Relaxed surfaces of FeAl3Si2 (Pbcn)

Miller indices refer to the conventional cell with roughly a = 6.0 Å, b = 6.0 Å, c = 9.4 Å. A slab's termination, or an adsorbate's site, needn't be the most stable one. Unless it was free, the lattice is the bulk crystal's, which may come from another functional.

A (110) slab (36 Al, 12 Fe and 24 Si atoms), relaxed in r2SCAN with the first 24 atoms held:
72
Lattice="8.5181 0 0 0 9.4082 0 0 0 25.7952" pbc="T T F"
Al 6.362 1.285 11.329
Al 2.103 3.419 11.329
Si 2.171 6.161 11.601
Si 6.43 7.951 11.601
Fe 4.213 2.352 12.248
Fe 8.472 2.352 12.248
Al 0.004 0 12.299
Al 4.263 0 12.299
Al 0.004 4.704 12.299
Al 4.263 4.704 12.299
Fe 0.055 7.056 12.349
Fe 4.314 7.056 12.349
Si 2.096 1.457 12.997
Si 6.356 3.247 12.997
Al 6.424 5.989 13.269
Al 2.165 8.123 13.269
Al 7.554 1.285 14.398
Si 4.962 1.457 14.391
Si 0.703 3.247 14.391
Al 3.295 3.419 14.398
Al 0.975 5.989 14.459
Si 3.567 6.161 14.466
Si 7.826 7.951 14.466
Al 5.234 8.123 14.459
Al 2.109 1.439 7.12
Al 6.368 3.266 7.12
Si 6.366 6.3 7.453
Si 2.107 7.812 7.453
Al 8.495 4.744 7.721
Al 4.236 9.368 7.721
Al 8.489 0.031 7.755
Al 4.23 4.673 7.755
Fe 4.192 2.31 8.078
Fe 8.451 2.394 8.078
Fe 4.291 7.022 8.204
Fe 0.032 7.09 8.204
Si 6.327 1.413 8.687
Si 2.068 3.291 8.687
Al 2.142 5.889 8.989
Al 6.401 8.223 8.989
Al 3.27 1.232 10.075
Si 0.689 1.526 10.092
Si 4.949 3.178 10.092
Al 7.529 3.473 10.075
Al 5.258 5.93 10.151
Si 7.822 6.265 10.214
Si 3.563 7.847 10.214
Al 0.999 8.182 10.151
Al 2.121 1.252 15.553
Al 6.38 3.452 15.553
Si 6.432 6.134 15.828
Si 2.173 7.978 15.828
Fe 4.226 2.35 16.489
Fe 8.485 2.354 16.489
Fe 0.06 7.062 16.571
Fe 4.319 7.05 16.571
Al 0.056 0.017 16.666
Al 4.315 4.687 16.666
Al 8.489 4.72 16.683
Al 4.23 9.393 16.683
Si 6.353 1.533 17.225
Si 2.094 3.171 17.225
Al 2.187 6.081 17.474
Al 6.446 8.032 17.474
Al 3.369 1.386 18.793
Si 0.782 1.516 18.768
Si 5.041 3.188 18.768
Al 7.628 3.318 18.793
Al 5.181 6.034 18.819
Al 0.922 8.078 18.819
Si 7.835 6.144 18.855
Si 3.576 7.968 18.855

A (001) slab (24 Al, 8 Fe and 16 Si atoms), relaxed in r2SCAN with the first 24 atoms held:
48
Lattice="6.0247 0 0 0 6.0216 0 0 0 31.6715" pbc="T T F"
Al 0 0 11.774
Al 3.012 3.011 11.774
Al 0.799 3.852 13.059
Al 3.811 5.18 13.059
Si 1.973 0.985 13.231
Si 4.985 2.025 13.231
Fe 5.953 0 14.126
Fe 2.941 3.011 14.126
Si 4.985 3.996 15.021
Si 1.973 5.036 15.021
Al 3.811 0.842 15.193
Al 0.799 2.169 15.193
Al 0 0 16.478
Al 3.012 3.011 16.478
Al 5.226 3.852 17.763
Al 2.214 5.18 17.763
Si 4.052 0.985 17.936
Si 1.039 2.025 17.936
Fe 0.071 0 18.83
Fe 3.084 3.011 18.83
Si 1.039 3.996 19.725
Si 4.052 5.036 19.725
Al 2.214 0.842 19.897
Al 5.226 2.169 19.897
Al 0.076 0.466 6.982
Al 3.088 2.545 6.982
Al 5.25 3.93 8.283
Al 2.238 5.103 8.283
Si 4.063 0.858 8.6
Si 1.051 2.152 8.6
Fe 0.098 0.021 9.444
Fe 3.11 2.99 9.444
Si 1.071 4.04 10.309
Si 4.083 4.992 10.309
Al 2.215 0.825 10.496
Al 5.227 2.186 10.496
Al 3.029 3.014 21.172
Al 0.017 6.019 21.172
Al 0.81 3.83 22.435
Al 3.823 5.202 22.435
Si 1.966 1.01 22.602
Si 4.979 2.001 22.602
Fe 2.925 3.04 23.491
Fe 5.938 5.992 23.491
Si 4.988 3.924 24.265
Si 1.976 5.109 24.265
Al 3.828 0.933 24.552
Al 0.815 2.078 24.552

A (100) slab (24 Al, 8 Fe and 16 Si atoms), relaxed in r2SCAN:
48
Lattice="6.0247 0 0 0 9.4082 0 0 0 25.1432" pbc="T T F"
Si 4.826 2.837 7.035
Si 1.198 7.541 7.035
Al 0.821 1.373 7.144
Al 5.204 6.077 7.144
Al 2.973 4.698 7.791
Al 3.052 9.402 7.791
Fe 2.858 2.358 8.168
Fe 3.167 7.062 8.168
Al 0.717 3.51 8.729
Al 5.308 8.214 8.729
Si 4.896 1.478 9.071
Si 1.129 6.182 9.071
Si 1.894 1.571 10.073
Si 4.131 6.275 10.073
Al 3.741 3.51 10.194
Al 2.284 8.214 10.194
Al 0 0.017 11.011
Al 0 4.721 11.011
Fe 5.868 2.374 11.088
Fe 0.156 7.078 11.088
Al 3.745 1.277 11.876
Al 2.28 5.981 11.876
Si 1.908 3.213 12.044
Si 4.116 7.917 12.044
Si 4.921 3.213 13.099
Si 1.104 7.917 13.099
Al 0.733 1.277 13.267
Al 5.292 5.981 13.267
Al 3.012 0.017 14.132
Fe 2.856 2.374 14.055
Al 3.013 4.721 14.132
Fe 3.169 7.078 14.055
Al 0.729 3.51 14.949
Al 5.296 8.214 14.949
Si 4.906 1.571 15.071
Si 1.119 6.275 15.071
Si 1.884 1.478 16.072
Si 4.141 6.182 16.072
Al 3.729 3.51 16.414
Al 2.296 8.214 16.414
Fe 5.87 2.358 16.976
Fe 0.155 7.062 16.976
Al 5.985 4.698 17.352
Al 0.039 9.402 17.352
Al 3.834 1.373 17.999
Al 2.191 6.077 17.999
Si 1.814 2.837 18.108
Si 4.211 7.541 18.108

A (010) slab (24 Al, 8 Fe and 16 Si atoms), relaxed in r2SCAN:
48
Lattice="6.0216 0 0 0 9.4082 0 0 0 25.2557" pbc="T T F"
Al 4.804 2.054 6.873
Al 1.217 2.65 6.873
Si 1.06 6.628 6.955
Si 4.962 7.484 6.955
Al 3.124 0.029 7.931
Al 2.898 4.676 7.931
Fe 3.011 7.056 8.068
Fe 3.011 2.352 8.296
Al 5.197 5.902 8.886
Al 0.825 8.21 8.886
Si 0.97 1.493 9.125
Si 5.051 3.211 9.125
Si 2.008 6.184 10.032
Si 4.013 7.928 10.032
Al 3.821 1.261 10.314
Al 2.201 3.443 10.314
Fe 0 7.056 11.038
Al 5.998 0.004 11.099
Al 0.023 4.7 11.099
Fe 0 2.352 11.219
Al 3.838 5.975 11.888
Al 2.184 8.137 11.888
Si 2.023 1.494 12.178
Si 3.999 3.21 12.178
Si 0.988 6.198 13.078
Si 5.034 7.914 13.078
Al 5.195 1.271 13.368
Al 0.827 3.433 13.368
Fe 3.011 7.056 14.037
Fe 3.011 2.352 14.218
Al 3.034 4.708 14.157
Al 2.987 9.404 14.157
Al 5.211 5.965 14.942
Al 0.81 8.148 14.942
Si 1.002 1.48 15.224
Si 5.019 3.224 15.224
Si 2.041 6.197 16.131
Si 3.981 7.915 16.131
Al 3.836 1.198 16.37
Al 2.186 3.506 16.37
Fe 0 7.056 16.96
Fe 0 2.352 17.188
Al 5.908 4.733 17.324
Al 0.113 9.38 17.324
Si 1.951 1.924 18.301
Si 4.071 2.78 18.301
Al 4.228 6.758 18.383
Al 1.793 7.354 18.383

A (110) slab (72 Al, 24 Fe and 48 Si atoms), relaxed in r2SCAN:
144
Lattice="9.4082 0 0 0 17.0361 0 0 0 26.9926" pbc="T T F"
Si 1.335 16.458 6.943
Si 6.109 0.705 7.019
Al 3.395 0.837 7.001
Al 8.011 16.197 7.06
Al 6.002 3.174 7.416
Si 3.435 3.43 7.379
Si 7.988 13.633 7.45
Al 1.141 13.938 7.381
Al 3.345 6.43 8.345
Al 1.402 10.613 8.278
Al 1.319 2.159 8.391
Al 3.415 14.932 8.373
Si 6.233 6.44 8.626
Si 6.183 14.876 8.617
Si 8.004 2.145 8.69
Si 7.909 10.578 8.735
Al 9.398 8.446 8.843
Al 4.697 8.599 8.875
Al 0.038 4.41 9.048
Al 4.718 12.659 9.012
Fe 2.358 0.037 9.23
Al 4.719 0.085 9.168
Fe 2.401 4.298 9.232
Fe 2.337 8.558 9.232
Fe 2.367 12.855 9.211
Al 0.011 16.961 9.157
Al 4.773 4.439 9.338
Al 0.028 12.593 9.338
Fe 7.072 12.723 9.344
Fe 7.058 17.017 9.314
Fe 7.1 4.211 9.351
Fe 7.045 8.485 9.37
Si 3.311 2.182 9.916
Si 1.415 6.468 9.869
Si 3.295 10.666 9.853
Si 1.461 14.931 9.991
Al 8.185 6.411 10.185
Al 5.893 10.576 10.192
Al 8.17 14.849 10.225
Al 5.977 2.136 10.252
Al 1.212 9.467 11.227
Al 1.253 0.967 11.309
Si 1.445 3.57 11.303
Al 5.909 7.551 11.314
Si 3.221 7.86 11.277
Si 1.54 12.042 11.32
Al 3.48 13.722 11.289
Si 3.244 16.347 11.324
Si 7.955 0.688 11.409
Al 8.203 3.295 11.368
Si 6.243 4.961 11.44
Al 3.392 5.257 11.378
Si 7.897 9.192 11.4
Al 8.072 11.774 11.448
Si 6.143 13.467 11.391
Al 5.982 16.072 11.374
Al 3.369 2.172 12.517
Al 1.264 6.436 12.49
Al 3.408 10.639 12.489
Al 1.311 14.915 12.546
Si 6.207 2.097 12.783
Si 7.888 6.359 12.783
Si 6.147 10.579 12.793
Si 7.943 14.857 12.786
Fe 2.352 0.05 13.437
Fe 2.326 4.319 13.438
Fe 2.33 8.565 13.434
Fe 2.354 12.812 13.435
Al 4.712 0.014 13.477
Al 4.687 4.21 13.538
Al 9.383 4.306 13.526
Al 4.679 8.457 13.466
Al 9.391 8.554 13.455
Al 0.007 12.75 13.516
Al 4.704 12.772 13.5
Al 0 17.029 13.493
Fe 7.035 4.199 13.559
Fe 7.03 8.445 13.554
Fe 7.056 12.714 13.556
Fe 7.058 16.988 13.558
Si 1.443 2.185 14.2
Si 3.183 6.405 14.21
Si 1.502 10.667 14.209
Si 3.239 14.943 14.206
Al 6.015 14.886 14.446
Al 8.113 2.125 14.504
Al 5.968 6.328 14.503
Al 8.073 10.592 14.475
Al 3.368 0.99 15.544
Si 3.193 3.572 15.593
Al 8.096 7.507 15.615
Si 1.538 7.803 15.552
Al 3.499 9.469 15.624
Si 3.251 12.076 15.584
Al 1.278 13.728 15.619
Si 1.439 16.333 15.601
Si 6.245 0.722 15.672
Si 7.925 4.904 15.716
Al 1.205 5.213 15.678
Si 6.149 9.194 15.69
Al 5.957 11.797 15.684
Si 7.948 13.453 15.668
Al 8.184 16.078 15.704
Al 5.916 3.297 15.766
Al 1.273 10.628 16.741
Al 1.189 2.188 16.801
Al 3.481 6.353 16.808
Al 3.466 14.951 16.768
Si 6.165 14.869 17.002
Si 7.999 2.098 17.14
Si 6.119 6.295 17.124
Si 8.015 10.582 17.077
Fe 2.368 0.041 17.649
Fe 2.341 4.279 17.622
Fe 2.396 8.553 17.642
Al 4.732 0.171 17.655
Al 0.069 8.325 17.654
Fe 2.354 12.783 17.679
Fe 7.041 4.206 17.76
Fe 7.105 8.466 17.761
Al 0.015 12.679 17.825
Fe 7.062 12.727 17.763
Al 4.715 12.839 17.836
Fe 7.071 16.945 17.782
Al 4.742 8.354 17.945
Al 0.014 0.105 17.981
Al 9.401 4.165 18.118
Al 4.694 4.317 18.15
Si 3.204 2.186 18.258
Si 3.3 10.619 18.303
Si 1.529 6.324 18.367
Si 1.479 14.924 18.376
Al 8.049 6.334 18.648
Al 6.023 10.605 18.602
Al 8.119 14.868 18.62
Al 6.107 2.151 18.715
Si 3.284 16.167 19.543
Si 8.139 9.334 19.613
Al 1.298 9.59 19.577
Al 5.845 15.862 19.612
Al 3.306 13.603 19.933
Al 8.099 11.927 19.992
Si 1.405 12.059 19.974
Si 6.039 13.342 20.049
